Relaxed surfaces of Sr3BN3 (P4/mmm)

Miller indices refer to the conventional cell with roughly a = 3.8 Å, c = 8.6 Å. A slab's termination, or an adsorbate's site, needn't be the most stable one. Unless it was free, the lattice is the bulk crystal's, which may come from another functional.

A (110) slab (4 B, 12 N and 12 Sr atoms), relaxed in r2SCAN+rVV10:
28
Lattice="5.387 0 0 0 8.3598 0 0 0 23.4804" pbc="T T F"
B 0 0 7.738
Sr 2.693 1.836 7.676
Sr 2.693 6.523 7.676
N 0 1.355 7.787
Sr 0 4.18 7.796
N 2.693 4.18 7.836
N 0 7.005 7.787
B 2.693 0 10.358
N 2.693 1.35 10.362
Sr 0 1.765 10.393
N 0 4.18 10.352
Sr 2.693 4.18 10.421
Sr 0 6.595 10.393
N 2.693 7.01 10.362
B 0 0 13.123
N 0 1.35 13.119
Sr 2.693 1.765 13.088
Sr 0 4.18 13.059
N 2.693 4.18 13.128
Sr 2.693 6.595 13.088
N 0 7.01 13.119
N 0 4.18 15.644
B 2.693 0 15.743
N 2.693 1.355 15.694
Sr 2.693 4.18 15.684
N 2.693 7.005 15.694
Sr 0 1.836 15.805
Sr 0 6.523 15.805

A (210) slab (12 B, 36 N and 36 Sr atoms), relaxed in r2SCAN+rVV10:
84
Lattice="8.5175 0 0 0 16.7197 0 0 0 25.621" pbc="T T F"
Sr 1.164 10.223 7.636
Sr 1.164 14.856 7.636
N 1.195 12.54 7.894
Sr 3.631 4.18 8.627
B 3.56 8.399 8.618
N 3.443 9.759 8.61
N 3.443 15.321 8.61
B 3.56 16.68 8.618
N 3.7 1.288 8.749
N 3.7 7.072 8.749
Sr 3.515 12.54 8.698
Sr 5.92 10.211 9.388
Sr 5.92 14.869 9.388
Sr 6.037 1.794 9.527
N 5.915 4.18 9.539
Sr 6.037 6.566 9.527
N 5.916 12.54 9.661
N 8.514 9.744 9.96
N 8.514 15.336 9.96
Sr 0.009 12.54 10.116
B 8.492 8.405 10.196
B 8.492 16.675 10.196
Sr 8.433 4.18 10.378
N 8.442 1.262 10.499
N 8.442 7.098 10.499
N 2.497 4.18 10.833
Sr 2.506 1.747 10.993
Sr 2.506 6.613 10.993
Sr 2.581 10.131 11.088
Sr 2.581 14.949 11.088
N 2.609 12.54 11.163
N 5.131 9.71 11.897
N 5.131 15.37 11.897
B 5.118 -0.001 11.972
N 5.117 1.347 12.045
Sr 5.096 4.18 12.03
N 5.117 7.013 12.045
B 5.118 8.361 11.972
Sr 5.121 12.54 12.035
N 7.655 4.18 12.726
Sr 7.685 10.129 12.673
Sr 7.685 14.95 12.673
Sr 7.647 1.769 12.948
Sr 7.647 6.59 12.948
N 7.677 12.54 12.895
B 1.696 0.001 13.649
Sr 1.693 4.18 13.586
B 1.696 8.359 13.649
N 1.697 9.707 13.576
Sr 1.719 12.54 13.591
N 1.697 15.373 13.576
N 1.683 1.35 13.724
N 1.683 7.01 13.724
Sr 4.233 1.771 14.533
N 4.205 4.18 14.458
Sr 4.233 6.589 14.533
Sr 4.308 10.107 14.628
Sr 4.308 14.973 14.628
N 4.317 12.54 14.788
N 6.89 9.622 15.122
N 6.89 15.458 15.122
Sr 6.898 12.54 15.243
B 6.839 0.045 15.425
B 6.839 8.315 15.425
Sr 6.805 4.18 15.505
N 6.817 1.384 15.661
N 6.817 6.976 15.661
N 0.898 4.18 15.96
Sr 0.777 10.154 16.094
N 0.899 12.54 16.082
Sr 0.777 14.926 16.094
Sr 0.894 1.851 16.233
Sr 0.894 6.509 16.233
Sr 3.299 4.18 16.923
N 3.114 9.648 16.872
N 3.114 15.431 16.872
B 3.254 0.039 17.003
N 3.371 1.399 17.011
N 3.371 6.961 17.011
B 3.254 8.321 17.003
Sr 3.183 12.54 16.994
N 5.619 4.18 17.727
Sr 5.65 1.864 17.985
Sr 5.65 6.496 17.985
